Relaxed structures: Im-3m W(100) on I4/m Ti4O5(001)

4 cells of W(100) on 1 of Ti4O5(001), with [010] along [100]; the film is strained by +4.3% and +4.3% in the plane and −3.0% along its normal. The learned potential PET-MAD placed the film on the substrate, for up to three pairs of terminations. DFT then relaxed up to 6 Å on each side of the interface, with the rest of the substrate held and the rest of the film rigid, and the same atoms of each slab alone.

The interface (O30Ti24W32), relaxed in r2SCAN+rVV10:
86
Lattice="6.5905 0 0 0 6.5905 0 0 0 36" pbc="T T F"
O 2.063 0.709 6.532
O 5.966 2.101 6.542
O 3.282 3.294 6.531
O 0.589 4.484 6.532
O 4.505 5.875 6.535
Ti 4.095 1.274 6.798
Ti 1.371 2.575 6.776
Ti 5.195 4.013 6.776
Ti 2.463 5.297 6.802
Ti 1.893 0.565 8.617
Ti 5.801 1.863 8.626
Ti 0.771 4.711 8.616
Ti 4.679 6.03 8.616
O 1.233 2.61 8.706
O 5.336 3.976 8.705
O 6.583 6.585 8.703
O 3.805 1.363 8.782
O 2.761 5.234 8.789
O 6.002 2.01 10.744
O 0.579 4.576 10.742
O 2.053 0.638 10.757
Ti 4.03 1.425 10.787
Ti 1.41 2.635 10.795
O 3.292 3.291 10.814
Ti 5.17 3.954 10.797
Ti 2.553 5.154 10.797
O 4.529 5.95 10.757
Ti 5.841 1.845 12.803
O 1.238 2.665 12.833
O 5.357 3.889 12.785
Ti 0.745 4.733 12.845
O 2.715 5.299 12.789
Ti 4.734 5.879 12.843
O 6.58 6.589 12.832
Ti 1.867 0.664 12.881
O 3.874 1.227 12.882
O 3.196 3.357 14.767
Ti 5.113 3.943 14.777
Ti 2.526 5.267 14.786
O 5.893 1.999 14.88
Ti 1.321 2.587 14.872
O 0.603 4.541 14.886
O 4.491 5.954 14.881
O 1.995 0.658 15.002
Ti 3.905 1.466 15.02
O 5.448 3.871 16.654
O 0.909 2.56 16.942
O 2.734 5.542 16.912
O 0.021 6.479 16.933
O 3.552 2.051 17.001
Ti 4.774 5.583 16.987
Ti 5.553 1.715 17.129
Ti 0.941 4.606 17.166
Ti 1.877 0.842 17.316
W 3.467 2.661 18.984
W 3.293 5.973 19.041
W 0.217 2.752 19.065
W 0.015 6.125 19.054
W 4.995 1.123 20.44
W 1.762 4.367 20.446
W 5.03 4.375 20.434
W 1.771 1.114 20.456
W 0.089 2.743 22.038
W 3.392 2.749 22.027
W 0.112 6.029 22.032
W 3.405 6.035 22.034
W 1.748 1.094 23.534
W 5.045 1.094 23.527
W 1.746 4.394 23.534
W 5.041 4.391 23.529
W 0.1 2.746 25.088
W 3.395 2.746 25.088
W 0.1 6.042 25.088
W 3.395 6.042 25.088
W 1.748 1.1 26.574
W 5.043 1.1 26.574
W 1.748 4.395 26.574
W 5.043 4.395 26.574
W 0.102 2.748 28.203
W 3.397 2.748 28.203
W 0.102 6.044 28.203
W 3.397 6.044 28.203
W 1.753 1.101 29.477
W 5.049 1.101 29.477
W 1.753 4.396 29.477
W 5.049 4.396 29.477

The strained slab of Im-3m W(100) alone (W32), relaxed in r2SCAN+rVV10:
32
Lattice="6.5905 0 0 0 6.5905 0 0 0 24" pbc="T T F"
W 0.177 2.796 6.877
W 3.473 2.796 6.877
W 0.177 6.091 6.877
W 3.473 6.091 6.877
W 1.824 1.149 8.141
W 5.12 1.149 8.141
W 1.824 4.444 8.141
W 5.12 4.444 8.141
W 0.177 2.796 9.742
W 3.472 2.796 9.742
W 0.177 6.092 9.742
W 3.472 6.092 9.742
W 1.824 1.149 11.227
W 5.119 1.149 11.227
W 1.824 4.444 11.227
W 5.119 4.444 11.227
W 0.176 2.796 12.783
W 3.471 2.796 12.783
W 0.176 6.091 12.783
W 3.471 6.091 12.783
W 1.824 1.15 14.269
W 5.119 1.15 14.269
W 1.824 4.445 14.269
W 5.119 4.445 14.269
W 0.178 2.798 15.898
W 3.474 2.798 15.898
W 0.178 6.094 15.898
W 3.474 6.094 15.898
W 1.83 1.151 17.172
W 5.125 1.151 17.172
W 1.83 4.446 17.172
W 5.125 4.446 17.172
